Relaxed surfaces of TiVO4 (C2221)

Miller indices refer to the conventional cell with roughly a = 5.4 Å, b = 9.7 Å, c = 5.4 Å. A slab's termination, or an adsorbate's site, needn't be the most stable one. Unless it was free, the lattice is the bulk crystal's, which may come from another functional.

A (101) slab with H2O added as an adsorbate (2 H, 33 O, 8 Ti and 8 V atoms, net moment 8 μB), relaxed in r2SCAN+U with the first 12 atoms held:
51
Lattice="7.4945 0 0 0 9.6071 0 0 0 20.4659" pbc="T T F"
O 6.545 9.13 5.92
O 6.527 5.489 5.999
O 1.001 7.585 6.05
O 0.844 1.827 6.103
O 2.875 5.427 6.126
O 4.596 7.614 6.071
O 2.788 9.319 6.06
O 4.726 1.873 6.201
Ti 0.912 0.078 6.343
V 6.542 7.192 6.266
V 2.767 7.234 6.365
Ti 4.653 9.596 6.381
O 0.917 4.409 7.822
Ti 2.786 4.804 7.815
Ti 6.59 4.83 7.817
V 4.735 2.408 7.862
O 4.694 4.295 7.86
V 0.961 2.339 7.977
O 2.719 2.734 8.001
O 6.618 2.803 8.025
O 6.545 6.82 8.039
O 4.736 0.243 8.103
O 0.879 0.391 8.146
O 2.769 6.776 8.135
O 4.688 1.962 9.816
O 2.797 5.057 9.827
O 6.538 5.179 9.802
O 0.843 7.579 9.947
V 6.498 7.134 10.041
O 4.731 7.551 10.001
O 2.775 9.088 10
O 0.879 1.951 10.113
V 2.741 7.208 10.08
Ti 0.865 9.604 10.108
Ti 4.67 9.603 10.137
O 6.544 9.211 10.2
V 4.699 2.404 11.608
Ti 2.823 4.783 11.551
Ti 6.538 4.847 11.591
O 2.737 6.667 11.739
O 4.506 0.583 11.839
O 6.419 2.745 11.928
O 2.886 2.814 11.929
O 0.918 4.344 11.909
O 4.672 4.501 11.876
O 6.614 6.596 11.865
O 1.155 0.329 12.002
V 0.969 2.43 11.958
H 2.042 0.095 12.311
O 0.862 2.219 13.733
H 0.566 1.359 14.052

A (101) slab with H2O added as an adsorbate (2 H, 33 O, 8 Ti and 8 V atoms, net moment 8 μB), relaxed in r2SCAN+U with the first 12 atoms held:
51
Lattice="7.4945 0 0 0 9.6071 0 0 0 20.4659" pbc="T T F"
O 6.545 9.13 5.92
O 6.527 5.489 5.999
O 1.001 7.585 6.05
O 0.844 1.827 6.103
O 2.875 5.427 6.126
O 4.596 7.614 6.071
O 2.788 9.319 6.06
O 4.726 1.873 6.201
Ti 0.912 0.078 6.343
V 6.542 7.192 6.266
V 2.767 7.234 6.365
Ti 4.653 9.596 6.381
O 0.928 4.407 7.818
Ti 2.793 4.813 7.817
Ti 6.603 4.814 7.813
V 4.743 2.418 7.853
O 4.698 4.309 7.876
V 0.991 2.331 7.969
O 2.74 2.748 7.971
O 6.616 2.818 7.987
O 6.562 6.826 8.045
O 4.72 0.257 8.106
O 0.898 0.38 8.143
O 2.771 6.786 8.147
O 4.698 1.977 9.832
O 2.763 5.048 9.839
O 6.568 5.171 9.803
O 0.9 2.008 9.966
V 6.486 7.131 10.02
O 4.732 7.546 10.014
O 0.855 7.606 9.992
Ti 0.874 0.017 10.137
Ti 4.685 0.001 10.143
V 2.729 7.215 10.107
O 2.779 9.104 10.069
O 6.544 9.199 10.134
V 4.685 2.409 11.614
Ti 2.809 4.768 11.557
Ti 6.558 4.847 11.593
O 4.62 0.59 11.849
V 0.922 2.337 11.808
O 2.747 6.643 11.759
O 2.883 2.776 11.936
O 4.677 4.485 11.865
O 6.622 6.589 11.865
O 0.961 0.593 11.956
O 6.453 2.751 12.025
O 0.925 4.305 11.962
O 0.867 2.243 14.018
H 1.183 1.341 14.166
H 7.409 2.204 14.175

A (101) slab with NH3 added as an adsorbate (3 H, 1 N, 32 O, 8 Ti and 8 V atoms, net moment 8 μB), relaxed in r2SCAN+U with the first 12 atoms held:
52
Lattice="7.4945 0 0 0 9.6071 0 0 0 20.4659" pbc="T T F"
O 6.545 9.13 5.92
O 6.527 5.489 5.999
O 1.001 7.585 6.05
O 0.844 1.827 6.103
O 2.875 5.427 6.126
O 4.596 7.614 6.071
O 2.788 9.319 6.06
O 4.726 1.873 6.201
Ti 0.912 0.078 6.343
V 6.542 7.192 6.266
V 2.767 7.234 6.365
Ti 4.653 9.596 6.381
V 4.767 2.469 7.824
O 4.697 4.351 7.841
Ti 2.794 4.859 7.833
O 6.624 2.849 7.934
Ti 6.607 4.86 7.858
V 1.009 2.338 7.964
O 2.75 2.767 7.978
O 0.943 4.419 7.957
O 0.919 0.334 8.144
O 4.795 0.375 8.094
O 2.645 6.784 8.118
O 6.67 6.806 8.091
O 4.621 7.745 9.289
O 4.736 2.023 9.819
O 0.854 1.971 9.877
O 6.326 5.101 9.862
O 3.017 5.217 9.936
Ti 4.704 0.097 9.984
V 2.976 7.21 10.119
O 1.096 7.649 10.066
Ti 0.98 9.511 10.129
V 6.276 7.186 10.195
O 6.516 9.088 10.248
O 2.895 9.275 10.202
N 4.587 7.305 11.486
V 0.9 2.301 11.643
V 4.696 2.361 11.647
Ti 2.82 4.694 11.636
Ti 6.582 4.727 11.587
O 2.806 2.793 11.725
O 6.882 6.531 11.83
O 0.961 0.604 11.95
O 4.694 0.705 11.938
O 6.543 2.777 11.879
O 0.929 4.262 11.994
H 4.586 8.201 11.98
O 4.672 4.4 12.139
O 2.302 6.518 12.071
H 1.346 6.694 12.139
H 4.627 6.636 12.25

A (101) slab with NH3 added as an adsorbate (3 H, 1 N, 32 O, 8 Ti and 8 V atoms, net moment 8 μB), relaxed in r2SCAN+U with the first 12 atoms held:
52
Lattice="7.4945 0 0 0 9.6071 0 0 0 20.4659" pbc="T T F"
O 6.545 9.13 5.92
O 6.527 5.489 5.999
O 1.001 7.585 6.05
O 0.844 1.827 6.103
O 2.875 5.427 6.126
O 4.596 7.614 6.071
O 2.788 9.319 6.06
O 4.726 1.873 6.201
Ti 0.912 0.078 6.343
V 6.542 7.192 6.266
V 2.767 7.234 6.365
Ti 4.653 9.596 6.381
V 4.744 2.435 7.844
O 0.927 4.423 7.83
Ti 2.795 4.824 7.821
V 0.988 2.352 7.933
O 2.743 2.769 7.945
O 4.702 4.328 7.897
Ti 6.603 4.84 7.872
O 6.617 2.833 7.98
O 4.716 0.258 8.105
O 0.901 0.388 8.141
O 2.772 6.8 8.15
O 6.559 6.836 8.056
O 4.695 1.992 9.805
O 2.754 5.07 9.846
O 0.91 2.037 9.906
O 6.582 5.205 9.875
V 6.478 7.136 10.016
O 0.858 7.646 9.988
O 4.726 7.576 10.018
Ti 0.867 0.029 10.135
Ti 4.684 0.023 10.136
V 2.726 7.244 10.11
O 2.775 9.134 10.085
O 6.546 9.238 10.133
V 4.708 2.449 11.575
Ti 2.818 4.796 11.563
V 0.918 2.411 11.676
O 4.618 0.641 11.837
Ti 6.557 4.941 11.767
O 2.738 6.678 11.766
O 2.882 2.815 11.883
O 6.471 2.797 11.912
O 4.669 4.538 11.912
O 6.633 6.71 11.867
O 0.944 0.711 11.967
O 0.95 4.336 12.066
N 6.525 5.083 14.04
H 7.362 5.587 14.311
H 5.728 5.658 14.287
H 6.48 4.218 14.564

A (101) slab with NH3 added as an adsorbate (3 H, 1 N, 32 O, 8 Ti and 8 V atoms, net moment 8 μB), relaxed in r2SCAN+U with the first 12 atoms held:
52
Lattice="7.4945 0 0 0 9.6071 0 0 0 20.4659" pbc="T T F"
O 6.545 9.13 5.92
O 6.527 5.489 5.999
O 1.001 7.585 6.05
O 0.844 1.827 6.103
O 2.875 5.427 6.126
O 4.596 7.614 6.071
O 2.788 9.319 6.06
O 4.726 1.873 6.201
Ti 0.912 0.078 6.343
V 6.542 7.192 6.266
V 2.767 7.234 6.365
Ti 4.653 9.596 6.381
O 0.928 4.402 7.816
Ti 2.793 4.808 7.813
Ti 6.604 4.813 7.81
V 4.745 2.417 7.853
O 4.699 4.309 7.877
V 0.992 2.328 7.98
O 2.741 2.746 7.971
O 6.615 2.815 7.991
O 6.56 6.825 8.045
O 4.722 0.255 8.108
O 0.897 0.376 8.144
O 2.772 6.785 8.147
O 4.692 1.974 9.833
O 2.755 5.04 9.832
O 6.579 5.171 9.799
O 0.901 2.001 9.973
V 6.493 7.132 10.02
O 4.734 7.547 10.016
O 0.853 7.601 9.992
Ti 0.873 0.03 10.135
V 2.729 7.216 10.103
O 2.777 9.104 10.074
O 6.546 9.202 10.141
Ti 4.685 9.606 10.144
Ti 2.807 4.762 11.547
V 4.69 2.408 11.613
Ti 6.564 4.841 11.583
O 2.751 6.636 11.756
O 4.618 0.591 11.855
V 0.915 2.316 11.856
O 4.68 4.484 11.856
O 6.62 6.582 11.869
O 0.956 0.583 11.97
O 2.891 2.778 11.976
O 6.455 2.755 12.013
O 0.929 4.313 11.993
N 0.948 2.244 14.054
H 1.77 1.717 14.327
H 0.129 1.732 14.36
H 0.966 3.146 14.513

A (101) slab with NH3 added as an adsorbate (3 H, 1 N, 32 O, 8 Ti and 8 V atoms, net moment 8 μB), relaxed in r2SCAN+U with the first 12 atoms held:
52
Lattice="7.4945 0 0 0 9.6071 0 0 0 20.4659" pbc="T T F"
O 6.545 9.13 5.92
O 6.527 5.489 5.999
O 1.001 7.585 6.05
O 0.844 1.827 6.103
O 2.875 5.427 6.126
O 4.596 7.614 6.071
O 2.788 9.319 6.06
O 4.726 1.873 6.201
Ti 0.912 0.078 6.343
V 6.542 7.192 6.266
V 2.767 7.234 6.365
Ti 4.653 9.596 6.381
O 0.933 4.411 7.824
Ti 2.802 4.817 7.82
Ti 6.603 4.817 7.816
V 0.997 2.34 7.934
V 4.747 2.414 7.871
O 4.704 4.312 7.881
O 2.746 2.754 7.953
O 6.621 2.822 7.976
O 6.572 6.831 8.047
O 4.713 0.256 8.107
O 0.892 0.375 8.14
O 2.761 6.791 8.148
O 2.796 5.056 9.848
O 6.565 5.189 9.813
O 0.919 2.021 9.901
O 4.708 1.99 9.857
V 6.458 7.155 10.014
O 0.854 7.639 10.006
O 4.726 7.562 9.992
Ti 0.864 0.01 10.145
Ti 4.669 0.068 10.122
V 2.731 7.232 10.117
O 2.779 9.128 10.077
O 6.528 9.226 10.147
Ti 2.854 4.765 11.565
Ti 6.572 4.883 11.604
V 0.976 2.404 11.659
V 4.773 2.37 11.765
O 2.761 6.664 11.76
O 4.583 0.581 11.879
O 2.847 2.818 11.883
O 6.524 2.785 11.901
O 6.617 6.628 11.863
O 0.944 0.689 11.957
O 0.939 4.348 12.035
O 4.706 4.49 11.971
N 4.647 2.234 13.95
H 3.767 1.772 14.143
H 5.393 1.628 14.269
H 4.682 3.11 14.457

A (101) slab (32 O, 8 Ti and 8 V atoms, net moment 8 μB), relaxed in r2SCAN+U with the first 12 atoms held:
48
Lattice="7.4945 0 0 0 9.6071 0 0 0 20.4659" pbc="T T F"
O 6.545 9.13 5.92
O 6.527 5.489 5.999
O 1.001 7.585 6.05
O 0.844 1.827 6.103
O 2.875 5.427 6.126
O 4.596 7.614 6.071
O 2.788 9.319 6.06
O 4.726 1.873 6.201
Ti 0.912 0.078 6.343
V 6.542 7.192 6.266
V 2.767 7.234 6.365
Ti 4.653 9.596 6.381
V 4.745 2.427 7.849
O 0.931 4.416 7.821
Ti 2.796 4.824 7.825
Ti 6.604 4.824 7.823
V 0.995 2.343 7.942
O 4.7 4.321 7.889
O 2.742 2.757 7.955
O 6.618 2.828 7.976
O 6.564 6.828 8.048
O 4.719 0.259 8.105
O 0.897 0.383 8.142
O 2.769 6.792 8.149
O 4.696 1.988 9.818
O 6.58 5.185 9.825
O 0.907 2.026 9.919
O 2.758 5.06 9.861
V 6.478 7.147 10.023
O 0.855 7.633 9.993
O 4.73 7.562 10.009
Ti 0.872 0.02 10.143
Ti 4.68 0.021 10.142
V 2.728 7.231 10.116
O 2.775 9.125 10.078
O 6.544 9.218 10.142
V 4.7 2.43 11.602
Ti 2.822 4.792 11.585
Ti 6.563 4.882 11.624
V 0.922 2.388 11.7
O 4.611 0.621 11.841
O 2.744 6.676 11.764
O 2.878 2.808 11.895
O 6.471 2.781 11.92
O 4.684 4.517 11.905
O 6.629 6.629 11.864
O 0.947 0.684 11.965
O 0.93 4.325 12.046
